Relaxed structures from a DFT study of an adlayer of acac on Rh(211)

They can include metastable forms and reference structures, such as a clean host or a free molecule. Learned potentials proposed many of the starting structures, and made any amorphous part.

A slab (C5H7O2Rh72), relaxed in rev-vdW-DF2 with the first 36 atoms held:
86
Lattice="10.4379 0 0 -2.0876 10.227 0 0 0 30" pbc="T T F"
Rh 9.394 0.852 6
Rh 7.307 2.557 6
Rh 5.219 4.261 6
Rh 3.131 5.966 6
Rh 1.044 7.67 6
Rh -1.044 9.375 6
Rh 3.479 0 6.778
Rh 1.392 1.704 6.778
Rh -0.696 3.409 6.778
Rh 7.654 5.114 6.778
Rh 5.567 6.818 6.778
Rh 3.479 8.523 6.778
Rh 5.915 0.852 7.556
Rh 3.827 2.557 7.556
Rh 1.74 4.261 7.556
Rh -0.348 5.966 7.556
Rh 8.002 7.67 7.556
Rh 5.915 9.375 7.556
Rh 0 0 8.334
Rh 8.35 1.704 8.334
Rh 6.263 3.409 8.334
Rh 4.175 5.114 8.334
Rh 2.088 6.818 8.334
Rh 0 8.523 8.334
Rh 2.436 0.852 9.112
Rh 0.348 2.557 9.112
Rh 8.698 4.261 9.112
Rh 6.611 5.966 9.112
Rh 4.523 7.67 9.112
Rh 2.436 9.375 9.112
Rh 6.959 0 9.89
Rh 4.871 1.704 9.89
Rh 2.783 3.409 9.89
Rh 0.696 5.114 9.89
Rh -1.392 6.818 9.89
Rh 6.959 8.523 9.89
Rh 9.39 0.836 10.655
Rh 7.295 2.536 10.654
Rh 5.21 4.25 10.655
Rh 3.118 5.952 10.654
Rh 1.033 7.655 10.655
Rh -1.053 9.362 10.657
Rh 1.388 1.668 11.43
Rh 9.729 3.384 11.392
Rh 7.639 5.09 11.393
Rh 5.555 6.802 11.389
Rh 3.459 8.507 11.392
Rh 1.366 10.208 11.409
Rh 5.9 0.863 12.201
Rh 3.831 2.57 12.179
Rh 1.756 4.241 12.199
Rh -0.345 5.961 12.174
Rh 8.007 7.669 12.176
Rh 5.915 9.374 12.174
Rh 8.347 1.7 13.033
Rh 6.253 3.387 13.019
Rh 4.193 5.122 13.019
Rh 2.095 6.807 13.032
Rh 0.003 8.51 13.034
Rh -2.081 10.223 13.046
Rh 2.445 0.844 13.741
Rh 0.304 2.553 13.681
Rh 8.682 4.252 13.691
Rh 6.608 5.953 13.694
Rh 4.523 7.654 13.69
Rh 2.458 9.341 13.678
Rh 0.635 5.086 14.407
Rh 9.009 6.773 14.414
Rh 6.927 8.475 14.413
Rh 4.871 10.163 14.41
Rh 4.869 1.653 14.508
Rh 2.7 3.468 14.491
O 3.229 1.087 15.821
O 5.577 2.833 16.067
H 0.655 1.297 16.259
C 2.61 2.205 16.262
H 5.609 5.55 16.328
C 3.311 3.43 16.596
C 4.73 3.639 16.577
C 1.273 1.937 16.908
H 0.731 2.869 17.115
H 2.736 4.157 17.173
C 5.304 4.892 17.168
H 6.215 4.653 17.733
H 4.588 5.435 17.797
H 1.44 1.398 17.858

A slab (C5H7O2Rh72), relaxed in rev-vdW-DF2 with the first 36 atoms held:
86
Lattice="10.4379 0 0 -2.0876 10.227 0 0 0 30" pbc="T T F"
Rh 9.394 0.852 6
Rh 7.307 2.557 6
Rh 5.219 4.261 6
Rh 3.131 5.966 6
Rh 1.044 7.67 6
Rh -1.044 9.375 6
Rh 3.479 0 6.778
Rh 1.392 1.704 6.778
Rh -0.696 3.409 6.778
Rh 7.654 5.114 6.778
Rh 5.567 6.818 6.778
Rh 3.479 8.523 6.778
Rh 5.915 0.852 7.556
Rh 3.827 2.557 7.556
Rh 1.74 4.261 7.556
Rh -0.348 5.966 7.556
Rh 8.002 7.67 7.556
Rh 5.915 9.375 7.556
Rh 0 0 8.334
Rh 8.35 1.704 8.334
Rh 6.263 3.409 8.334
Rh 4.175 5.114 8.334
Rh 2.088 6.818 8.334
Rh 0 8.523 8.334
Rh 2.436 0.852 9.112
Rh 0.348 2.557 9.112
Rh 8.698 4.261 9.112
Rh 6.611 5.966 9.112
Rh 4.523 7.67 9.112
Rh 2.436 9.375 9.112
Rh 6.959 0 9.89
Rh 4.871 1.704 9.89
Rh 2.783 3.409 9.89
Rh 0.696 5.114 9.89
Rh -1.392 6.818 9.89
Rh 6.959 8.523 9.89
Rh 9.383 0.837 10.653
Rh 7.295 2.537 10.656
Rh 5.21 4.246 10.656
Rh 3.121 5.952 10.652
Rh 1.026 7.654 10.653
Rh -1.056 9.361 10.653
Rh 1.379 1.683 11.398
Rh 9.725 3.386 11.394
Rh 7.646 5.088 11.4
Rh 5.557 6.803 11.389
Rh 3.456 8.503 11.397
Rh 1.371 10.206 11.397
Rh 5.894 0.872 12.216
Rh 3.83 2.558 12.207
Rh 1.747 4.259 12.184
Rh -0.323 5.952 12.214
Rh 8.01 7.662 12.177
Rh 5.906 9.383 12.177
Rh 10.433 0.001 13.041
Rh 8.344 1.709 13.037
Rh 6.269 3.42 13.027
Rh 4.186 5.125 13.015
Rh 2.089 6.82 13.023
Rh 0.001 8.511 13.035
Rh 2.412 0.797 13.678
Rh 0.31 2.536 13.679
Rh 8.709 4.268 13.703
Rh 6.604 5.961 13.691
Rh 4.52 7.661 13.688
Rh 2.438 9.367 13.695
Rh 2.72 3.361 14.436
Rh 8.995 6.797 14.421
Rh 6.926 8.482 14.412
Rh 4.858 10.169 14.419
Rh 4.851 1.677 14.477
Rh 0.688 5.082 14.495
H 4.03 6.02 16.106
O 1.542 5.176 16.318
C 2.635 4.416 16.376
O 4.689 2.1 16.52
C 2.432 2.984 16.533
C 3.42 1.941 16.692
H 1.4 2.686 16.745
H 4.783 4.479 16.654
C 3.906 5.13 16.743
H 1.923 0.369 16.843
H 1.542 10.036 16.911
C 2.935 0.606 17.202
H 3.816 5.475 17.789
H 2.899 0.655 18.304

A slab (C5H7O2Rh72), relaxed in rev-vdW-DF2 with the first 36 atoms held:
86
Lattice="10.4379 0 0 -2.0876 10.227 0 0 0 30" pbc="T T F"
Rh 9.394 0.852 6
Rh 7.307 2.557 6
Rh 5.219 4.261 6
Rh 3.131 5.966 6
Rh 1.044 7.67 6
Rh -1.044 9.375 6
Rh 3.479 0 6.778
Rh 1.392 1.704 6.778
Rh -0.696 3.409 6.778
Rh 7.654 5.114 6.778
Rh 5.567 6.818 6.778
Rh 3.479 8.523 6.778
Rh 5.915 0.852 7.556
Rh 3.827 2.557 7.556
Rh 1.74 4.261 7.556
Rh -0.348 5.966 7.556
Rh 8.002 7.67 7.556
Rh 5.915 9.375 7.556
Rh 0 0 8.334
Rh 8.35 1.704 8.334
Rh 6.263 3.409 8.334
Rh 4.175 5.114 8.334
Rh 2.088 6.818 8.334
Rh 0 8.523 8.334
Rh 2.436 0.852 9.112
Rh 0.348 2.557 9.112
Rh 8.698 4.261 9.112
Rh 6.611 5.966 9.112
Rh 4.523 7.67 9.112
Rh 2.436 9.375 9.112
Rh 6.959 0 9.89
Rh 4.871 1.704 9.89
Rh 2.783 3.409 9.89
Rh 0.696 5.114 9.89
Rh -1.392 6.818 9.89
Rh 6.959 8.523 9.89
Rh 9.391 0.844 10.647
Rh 7.299 2.552 10.647
Rh 5.205 4.253 10.656
Rh 3.122 5.954 10.654
Rh 1.034 7.658 10.654
Rh -1.049 9.36 10.657
Rh 1.383 1.68 11.396
Rh 9.728 3.391 11.395
Rh 7.632 5.1 11.396
Rh 5.529 6.817 11.432
Rh 3.461 8.5 11.414
Rh 1.398 10.19 11.433
Rh 5.937 0.844 12.19
Rh 3.849 2.541 12.198
Rh 1.745 4.253 12.178
Rh -0.357 5.969 12.178
Rh 7.983 7.689 12.198
Rh 5.902 9.395 12.191
Rh -0.001 0.004 13.027
Rh 8.362 1.719 13.021
Rh 6.267 3.408 13.026
Rh 4.177 5.096 13.037
Rh 2.069 6.795 13.009
Rh -0.018 8.521 13.037
Rh 2.407 0.857 13.684
Rh 0.34 2.558 13.698
Rh 8.701 4.253 13.698
Rh 6.621 5.939 13.684
Rh 4.488 7.606 13.788
Rh 2.38 9.327 13.79
Rh 4.834 1.701 14.443
Rh 2.75 3.371 14.417
Rh 0.659 5.069 14.415
Rh 9.016 6.777 14.418
Rh 6.962 8.486 14.444
Rh 6.999 0.05 14.469
C 3.235 8.228 15.807
C 4.642 7.876 15.921
C 2.612 9.537 15.924
O 5.472 0.438 16.007
H 2.554 7.394 15.995
O 5.594 8.858 16.006
H 2.854 0.317 16.415
H 4.27 5.805 16.438
H 5.996 6.27 16.415
H 0.657 8.759 16.442
C 4.981 6.609 16.674
C 1.302 9.618 16.675
H 4.951 6.812 17.759
H 1.508 9.631 17.761

A slab (C5H7O2Rh72), relaxed in rev-vdW-DF2 with the first 36 atoms held:
86
Lattice="10.4379 0 0 -2.0876 10.227 0 0 0 30" pbc="T T F"
Rh 9.394 0.852 6
Rh 7.307 2.557 6
Rh 5.219 4.261 6
Rh 3.131 5.966 6
Rh 1.044 7.67 6
Rh -1.044 9.375 6
Rh 3.479 0 6.778
Rh 1.392 1.704 6.778
Rh -0.696 3.409 6.778
Rh 7.654 5.114 6.778
Rh 5.567 6.818 6.778
Rh 3.479 8.523 6.778
Rh 5.915 0.852 7.556
Rh 3.827 2.557 7.556
Rh 1.74 4.261 7.556
Rh -0.348 5.966 7.556
Rh 8.002 7.67 7.556
Rh 5.915 9.375 7.556
Rh 0 0 8.334
Rh 8.35 1.704 8.334
Rh 6.263 3.409 8.334
Rh 4.175 5.114 8.334
Rh 2.088 6.818 8.334
Rh 0 8.523 8.334
Rh 2.436 0.852 9.112
Rh 0.348 2.557 9.112
Rh 8.698 4.261 9.112
Rh 6.611 5.966 9.112
Rh 4.523 7.67 9.112
Rh 2.436 9.375 9.112
Rh 6.959 0 9.89
Rh 4.871 1.704 9.89
Rh 2.783 3.409 9.89
Rh 0.696 5.114 9.89
Rh -1.392 6.818 9.89
Rh 6.959 8.523 9.89
Rh 5.209 4.245 10.648
Rh 3.118 5.952 10.648
Rh 9.383 0.837 10.654
Rh 7.297 2.537 10.656
Rh 1.026 7.657 10.656
Rh -1.057 9.361 10.654
Rh 1.378 1.688 11.399
Rh 9.728 3.386 11.399
Rh 7.642 5.087 11.398
Rh 5.554 6.802 11.39
Rh 3.456 8.504 11.398
Rh 1.372 10.209 11.399
Rh 5.894 0.867 12.215
Rh 3.826 2.557 12.205
Rh 1.74 4.26 12.204
Rh -0.329 5.949 12.215
Rh 8.014 7.663 12.18
Rh 5.906 9.384 12.18
Rh 0.003 0.004 13.043
Rh 8.344 1.705 13.041
Rh 6.259 3.409 13.025
Rh 4.194 5.136 13.001
Rh 2.089 6.814 13.025
Rh 0.002 8.516 13.041
Rh 2.418 0.83 13.687
Rh 0.33 2.535 13.687
Rh 8.681 4.253 13.693
Rh 6.601 5.962 13.69
Rh 4.522 7.66 13.689
Rh 2.431 9.354 13.692
Rh 2.804 3.435 14.43
Rh 8.989 6.785 14.421
Rh 6.927 8.483 14.41
Rh 4.85 10.164 14.421
Rh 4.839 1.671 14.482
Rh 0.67 5.074 14.483
H 5.325 4.827 16.051
H 3.742 6.136 16.067
O 4.491 1.756 16.512
C 4.175 3.026 16.526
C 2.16 4.69 16.521
O 0.853 4.763 16.511
C 2.76 3.365 16.55
H 6.251 3.458 16.711
H 2.204 6.816 16.652
H 2.077 2.539 16.779
C 5.3 4.001 16.777
C 2.907 5.981 16.764
H 5.203 4.437 17.785
H 3.312 5.988 17.79

A slab (C5H7O2Rh72), relaxed in rev-vdW-DF2 with the first 36 atoms held:
86
Lattice="10.4379 0 0 -2.0876 10.227 0 0 0 30" pbc="T T F"
Rh 9.394 0.852 6
Rh 7.307 2.557 6
Rh 5.219 4.261 6
Rh 3.131 5.966 6
Rh 1.044 7.67 6
Rh -1.044 9.375 6
Rh 3.479 0 6.778
Rh 1.392 1.704 6.778
Rh -0.696 3.409 6.778
Rh 7.654 5.114 6.778
Rh 5.567 6.818 6.778
Rh 3.479 8.523 6.778
Rh 5.915 0.852 7.556
Rh 3.827 2.557 7.556
Rh 1.74 4.261 7.556
Rh -0.348 5.966 7.556
Rh 8.002 7.67 7.556
Rh 5.915 9.375 7.556
Rh 0 0 8.334
Rh 8.35 1.704 8.334
Rh 6.263 3.409 8.334
Rh 4.175 5.114 8.334
Rh 2.088 6.818 8.334
Rh 0 8.523 8.334
Rh 2.436 0.852 9.112
Rh 0.348 2.557 9.112
Rh 8.698 4.261 9.112
Rh 6.611 5.966 9.112
Rh 4.523 7.67 9.112
Rh 2.436 9.375 9.112
Rh 6.959 0 9.89
Rh 4.871 1.704 9.89
Rh 2.783 3.409 9.89
Rh 0.696 5.114 9.89
Rh -1.392 6.818 9.89
Rh 6.959 8.523 9.89
Rh 5.208 4.245 10.647
Rh 3.117 5.953 10.648
Rh 9.383 0.837 10.654
Rh 7.297 2.537 10.655
Rh 1.026 7.657 10.656
Rh -1.057 9.361 10.654
Rh 1.378 1.688 11.399
Rh 9.728 3.386 11.399
Rh 7.641 5.087 11.398
Rh 5.554 6.803 11.39
Rh 3.456 8.505 11.398
Rh 1.372 10.209 11.399
Rh 5.894 0.868 12.215
Rh 3.825 2.557 12.203
Rh 1.74 4.26 12.205
Rh -0.329 5.949 12.215
Rh 8.013 7.663 12.18
Rh 5.906 9.384 12.18
Rh 0.003 0.004 13.043
Rh 8.344 1.705 13.041
Rh 6.258 3.409 13.025
Rh 4.193 5.136 13.001
Rh 2.089 6.815 13.025
Rh 0.002 8.517 13.042
Rh 2.418 0.831 13.688
Rh 0.33 2.535 13.687
Rh 8.678 4.253 13.692
Rh 6.601 5.963 13.689
Rh 4.521 7.661 13.69
Rh 2.431 9.357 13.693
Rh 2.804 3.435 14.43
Rh 8.988 6.785 14.421
Rh 6.926 8.484 14.41
Rh 4.85 10.165 14.421
Rh 4.837 1.672 14.483
Rh 0.669 5.076 14.482
H 5.245 4.917 16.051
H 3.642 6.199 16.062
O 4.5 1.81 16.51
C 4.157 3.074 16.518
O 0.806 4.748 16.513
C 2.113 4.702 16.529
C 2.738 3.387 16.55
H 6.228 3.555 16.641
H 2.109 6.823 16.718
H 2.07 2.549 16.78
C 5.267 4.071 16.753
C 2.836 6.004 16.785
H 5.194 4.475 17.777
H 3.278 5.996 17.795

A slab (C10H14O4Rh72), relaxed in rev-vdW-DF2 with the first 36 atoms held:
100
Lattice="10.4379 0 0 -2.0876 10.227 0 0 0 30" pbc="T T F"
Rh 9.394 0.852 6
Rh 7.307 2.557 6
Rh 5.219 4.261 6
Rh 3.131 5.966 6
Rh 1.044 7.67 6
Rh -1.044 9.375 6
Rh 3.479 0 6.778
Rh 1.392 1.704 6.778
Rh -0.696 3.409 6.778
Rh 7.654 5.114 6.778
Rh 5.567 6.818 6.778
Rh 3.479 8.523 6.778
Rh 5.915 0.852 7.556
Rh 3.827 2.557 7.556
Rh 1.74 4.261 7.556
Rh -0.348 5.966 7.556
Rh 8.002 7.67 7.556
Rh 5.915 9.375 7.556
Rh 0 0 8.334
Rh 8.35 1.704 8.334
Rh 6.263 3.409 8.334
Rh 4.175 5.114 8.334
Rh 2.088 6.818 8.334
Rh 0 8.523 8.334
Rh 2.436 0.852 9.112
Rh 0.348 2.557 9.112
Rh 8.698 4.261 9.112
Rh 6.611 5.966 9.112
Rh 4.523 7.67 9.112
Rh 2.436 9.375 9.112
Rh 6.959 0 9.89
Rh 4.871 1.704 9.89
Rh 2.783 3.409 9.89
Rh 0.696 5.114 9.89
Rh -1.392 6.818 9.89
Rh 6.959 8.523 9.89
Rh 9.384 0.834 10.65
Rh 7.291 2.534 10.656
Rh 5.205 4.247 10.65
Rh 3.112 5.95 10.652
Rh 1.032 7.655 10.652
Rh -1.06 9.362 10.653
Rh 1.373 1.691 11.403
Rh 9.725 3.389 11.39
Rh 7.643 5.093 11.397
Rh 5.554 6.799 11.393
Rh 3.462 8.509 11.394
Rh 1.376 10.215 11.389
Rh 5.901 0.868 12.212
Rh 3.827 2.562 12.19
Rh 1.738 4.256 12.231
Rh -0.341 5.965 12.19
Rh 8.022 7.652 12.206
Rh 5.918 9.371 12.178
Rh 8.352 1.7 13.036
Rh 6.259 3.402 13.007
Rh 4.178 5.117 13.013
Rh 2.078 6.794 13.013
Rh 0.016 8.522 13.011
Rh -2.084 10.214 13.037
Rh 2.43 0.823 13.667
Rh 0.324 2.549 13.678
Rh 8.673 4.243 13.662
Rh 6.582 5.956 13.69
Rh 4.506 7.657 13.687
Rh 2.448 9.382 13.682
Rh 6.908 8.481 14.411
Rh 4.871 10.162 14.417
Rh 2.741 3.36 14.471
Rh 0.719 5.087 14.526
Rh 9.013 6.829 14.488
Rh 4.876 1.647 14.563
O 5.618 3.272 15.901
O 1.038 6.548 15.981
H 0.562 9.134 16.108
O -0.289 4.184 16.236
O 3.767 1.227 16.286
H 5.974 5.751 16.347
C -0.111 7.1 16.294
C 4.705 4.014 16.375
C 3.331 3.599 16.531
H 1.123 1.081 16.599
C 2.95 2.207 16.562
C 9.139 6.307 16.607
H 4.244 6.091 16.696
C 9.259 4.889 16.806
C -0.029 8.514 16.799
C 5.073 5.387 16.865
H -1.028 8.953 16.921
H 2.655 4.314 17.008
H 7.54 3.686 17.119
C 1.659 1.808 17.227
H 8.354 6.812 17.175
H 1.007 2.671 17.4
C 8.328 4.161 17.731
H 0.492 8.519 17.774
H 5.272 5.348 17.95
H 1.898 1.317 18.185
H 8.874 3.357 18.245
H 7.856 4.83 18.46

A slab (C10H14O4Rh72), relaxed in rev-vdW-DF2 with the first 36 atoms held:
100
Lattice="10.4379 0 0 -2.0876 10.227 0 0 0 30" pbc="T T F"
Rh 9.394 0.852 6
Rh 7.307 2.557 6
Rh 5.219 4.261 6
Rh 3.131 5.966 6
Rh 1.044 7.67 6
Rh -1.044 9.375 6
Rh 3.479 0 6.778
Rh 1.392 1.704 6.778
Rh -0.696 3.409 6.778
Rh 7.654 5.114 6.778
Rh 5.567 6.818 6.778
Rh 3.479 8.523 6.778
Rh 5.915 0.852 7.556
Rh 3.827 2.557 7.556
Rh 1.74 4.261 7.556
Rh -0.348 5.966 7.556
Rh 8.002 7.67 7.556
Rh 5.915 9.375 7.556
Rh 0 0 8.334
Rh 8.35 1.704 8.334
Rh 6.263 3.409 8.334
Rh 4.175 5.114 8.334
Rh 2.088 6.818 8.334
Rh 0 8.523 8.334
Rh 2.436 0.852 9.112
Rh 0.348 2.557 9.112
Rh 8.698 4.261 9.112
Rh 6.611 5.966 9.112
Rh 4.523 7.67 9.112
Rh 2.436 9.375 9.112
Rh 6.959 0 9.89
Rh 4.871 1.704 9.89
Rh 2.783 3.409 9.89
Rh 0.696 5.114 9.89
Rh -1.392 6.818 9.89
Rh 6.959 8.523 9.89
Rh 9.381 0.836 10.644
Rh 5.209 4.244 10.646
Rh 3.119 5.949 10.644
Rh -1.054 9.357 10.646
Rh 7.29 2.537 10.655
Rh 1.028 7.651 10.655
Rh 1.388 1.694 11.394
Rh 9.724 3.39 11.403
Rh 7.645 5.094 11.402
Rh 5.563 6.808 11.394
Rh 3.461 8.504 11.403
Rh 1.382 10.207 11.402
Rh 3.837 2.556 12.211
Rh 1.738 4.267 12.202
Rh 8.012 7.669 12.211
Rh 5.913 9.381 12.202
Rh 5.913 0.851 12.26
Rh -0.35 5.965 12.26
Rh 0.024 0.029 13
Rh 8.347 1.697 13.024
Rh 6.262 3.408 13.027
Rh 4.199 5.142 13
Rh 2.084 6.811 13.024
Rh -0.001 8.521 13.027
Rh 2.42 0.834 13.684
Rh 0.34 2.539 13.684
Rh 8.686 4.233 13.694
Rh 6.595 5.948 13.684
Rh 4.516 7.653 13.684
Rh 2.423 9.347 13.694
Rh 2.809 3.442 14.428
Rh 6.984 8.556 14.428
Rh 4.825 1.672 14.489
Rh 0.683 5.055 14.493
Rh 9.001 6.786 14.489
Rh 4.859 10.169 14.493
H -0.144 0.841 16.071
H 5.552 4.559 16.091
H 4.035 5.951 16.074
H -0.713 9.676 16.088
O 4.434 1.594 16.516
H 8.774 1.682 16.466
C 4.217 2.881 16.542
C 2.822 3.316 16.543
C 2.305 4.67 16.491
O 1.002 4.831 16.506
O 8.61 6.71 16.516
H 2.514 6.794 16.462
C 8.392 7.997 16.541
C 6.997 8.431 16.543
C 6.48 9.786 16.491
O 5.177 9.945 16.506
C 9.393 0.806 16.7
C 3.132 5.918 16.7
H 2.091 2.534 16.779
C 5.399 3.773 16.848
H 6.266 7.649 16.779
C -0.864 8.89 16.845
H 6.3 3.148 16.877
H 0.038 8.265 16.872
H 9.706 0.865 17.756
H 5.266 4.263 17.827
H 3.44 5.979 17.758
H -0.995 9.38 17.824

A slab (C10H14O4Rh72), relaxed in rev-vdW-DF2 with the first 36 atoms held:
100
Lattice="10.4379 0 0 -2.0876 10.227 0 0 0 30" pbc="T T F"
Rh 9.394 0.852 6
Rh 7.307 2.557 6
Rh 5.219 4.261 6
Rh 3.131 5.966 6
Rh 1.044 7.67 6
Rh -1.044 9.375 6
Rh 3.479 0 6.778
Rh 1.392 1.704 6.778
Rh -0.696 3.409 6.778
Rh 7.654 5.114 6.778
Rh 5.567 6.818 6.778
Rh 3.479 8.523 6.778
Rh 5.915 0.852 7.556
Rh 3.827 2.557 7.556
Rh 1.74 4.261 7.556
Rh -0.348 5.966 7.556
Rh 8.002 7.67 7.556
Rh 5.915 9.375 7.556
Rh 0 0 8.334
Rh 8.35 1.704 8.334
Rh 6.263 3.409 8.334
Rh 4.175 5.114 8.334
Rh 2.088 6.818 8.334
Rh 0 8.523 8.334
Rh 2.436 0.852 9.112
Rh 0.348 2.557 9.112
Rh 8.698 4.261 9.112
Rh 6.611 5.966 9.112
Rh 4.523 7.67 9.112
Rh 2.436 9.375 9.112
Rh 6.959 0 9.89
Rh 4.871 1.704 9.89
Rh 2.783 3.409 9.89
Rh 0.696 5.114 9.89
Rh -1.392 6.818 9.89
Rh 6.959 8.523 9.89
Rh 9.384 0.839 10.65
Rh 7.293 2.54 10.651
Rh 5.207 4.249 10.651
Rh 3.117 5.948 10.656
Rh 1.03 7.661 10.65
Rh -1.061 9.366 10.653
Rh 1.381 1.686 11.42
Rh 9.727 3.392 11.394
Rh 7.638 5.089 11.408
Rh 5.554 6.801 11.391
Rh 3.462 8.509 11.394
Rh 1.364 10.222 11.417
Rh 5.902 0.873 12.199
Rh 3.816 2.557 12.193
Rh 1.737 4.273 12.23
Rh -0.341 5.971 12.187
Rh 8.022 7.647 12.201
Rh 5.918 9.377 12.176
Rh 8.345 1.708 13.028
Rh 6.253 3.409 13.027
Rh 4.179 5.121 13.026
Rh 2.093 6.822 12.999
Rh 0.016 8.525 13.003
Rh 8.349 10.219 13.019
Rh 0.306 2.568 13.667
Rh 8.682 4.258 13.683
Rh 6.584 5.957 13.693
Rh 4.522 7.662 13.691
Rh 2.458 9.374 13.687
Rh 2.431 0.827 13.768
Rh 6.917 8.485 14.412
Rh 4.872 10.175 14.411
Rh 4.878 1.684 14.466
Rh 2.753 3.375 14.47
Rh 0.65 5.071 14.527
Rh 9.001 6.852 14.497
O 1.904 0.575 15.837
O 1.613 6.463 15.865
O -0.506 4.769 16.255
H 1.771 9.224 16.3
O 4.553 2.02 16.425
H 5.152 4.616 16.387
C 0.859 7.316 16.423
C 1.539 1.606 16.475
C 2.26 2.866 16.503
C 3.707 3.036 16.482
C -1.196 5.872 16.486
C -0.581 7.197 16.454
H 7.39 4.846 16.8
H 3.542 5.157 16.938
H 10.151 0.613 17.014
H 1.711 3.682 16.985
C 4.275 4.341 16.99
H -1.116 8.005 16.958
H -0.352 2.413 17.086
C 1.541 8.472 17.084
C 0.268 1.521 17.277
C 7.964 5.663 17.257
H 7.349 6.572 17.283
H 2.5 8.146 17.508
H 0.916 8.962 17.84
H 4.605 4.205 18.035
H 8.214 5.367 18.292
H 0.505 1.518 18.355

A slab (C10H14O4Rh72), relaxed in rev-vdW-DF2 with the first 36 atoms held:
100
Lattice="10.4379 0 0 -2.0876 10.227 0 0 0 30" pbc="T T F"
Rh 9.394 0.852 6
Rh 7.307 2.557 6
Rh 5.219 4.261 6
Rh 3.131 5.966 6
Rh 1.044 7.67 6
Rh -1.044 9.375 6
Rh 3.479 0 6.778
Rh 1.392 1.704 6.778
Rh -0.696 3.409 6.778
Rh 7.654 5.114 6.778
Rh 5.567 6.818 6.778
Rh 3.479 8.523 6.778
Rh 5.915 0.852 7.556
Rh 3.827 2.557 7.556
Rh 1.74 4.261 7.556
Rh -0.348 5.966 7.556
Rh 8.002 7.67 7.556
Rh 5.915 9.375 7.556
Rh 0 0 8.334
Rh 8.35 1.704 8.334
Rh 6.263 3.409 8.334
Rh 4.175 5.114 8.334
Rh 2.088 6.818 8.334
Rh 0 8.523 8.334
Rh 2.436 0.852 9.112
Rh 0.348 2.557 9.112
Rh 8.698 4.261 9.112
Rh 6.611 5.966 9.112
Rh 4.523 7.67 9.112
Rh 2.436 9.375 9.112
Rh 6.959 0 9.89
Rh 4.871 1.704 9.89
Rh 2.783 3.409 9.89
Rh 0.696 5.114 9.89
Rh -1.392 6.818 9.89
Rh 6.959 8.523 9.89
Rh 9.379 0.838 10.645
Rh 5.21 4.245 10.645
Rh 3.117 5.954 10.645
Rh -1.055 9.357 10.645
Rh 7.29 2.537 10.651
Rh 1.028 7.651 10.651
Rh 1.379 1.689 11.395
Rh 9.724 3.392 11.4
Rh 7.642 5.097 11.402
Rh 5.557 6.806 11.402
Rh 3.466 8.507 11.402
Rh 1.378 10.206 11.4
Rh 5.914 0.854 12.245
Rh 3.821 2.57 12.206
Rh 1.754 4.258 12.206
Rh -0.346 5.966 12.245
Rh 8.012 7.671 12.209
Rh 5.914 9.385 12.208
Rh 0.018 0.022 13
Rh 8.355 1.706 13.025
Rh 6.272 3.412 13.023
Rh 4.19 5.132 13.01
Rh 2.088 6.828 13.023
Rh 0 8.527 13.025
Rh 2.419 0.832 13.688
Rh 0.331 2.536 13.688
Rh 8.691 4.245 13.692
Rh 6.598 5.952 13.688
Rh 4.512 7.655 13.688
Rh 2.42 9.365 13.692
Rh 2.766 3.388 14.445
Rh 6.978 8.547 14.429
Rh 4.878 1.664 14.456
Rh 0.654 5.112 14.456
Rh 9.02 6.787 14.491
Rh 4.846 10.195 14.491
H 9.979 1.036 16.025
H -0.992 9.996 16.027
O 4.181 2.901 16.061
O 2 4.673 16.062
H 6.787 3.715 16.233
H 2.267 7.392 16.237
O 8.678 6.891 16.54
C 8.347 8.159 16.51
C 6.931 8.491 16.545
C 6.319 9.811 16.51
O 5.01 9.878 16.539
H 8.449 1.711 16.621
H -0.016 8.634 16.613
C 9.154 0.879 16.735
C -0.974 9.154 16.734
C 4.745 3.829 16.776
C 2.792 5.415 16.777
H 6.254 7.661 16.785
C 6.173 3.594 17.148
C 4.082 5.007 17.154
C 2.271 6.764 17.151
H 6.306 2.557 17.492
H 1.226 6.683 17.489
H 9.572 0.899 17.756
H 4.646 5.701 17.777
H -1.036 9.563 17.757
H 6.534 4.303 17.904
H 2.887 7.259 17.91
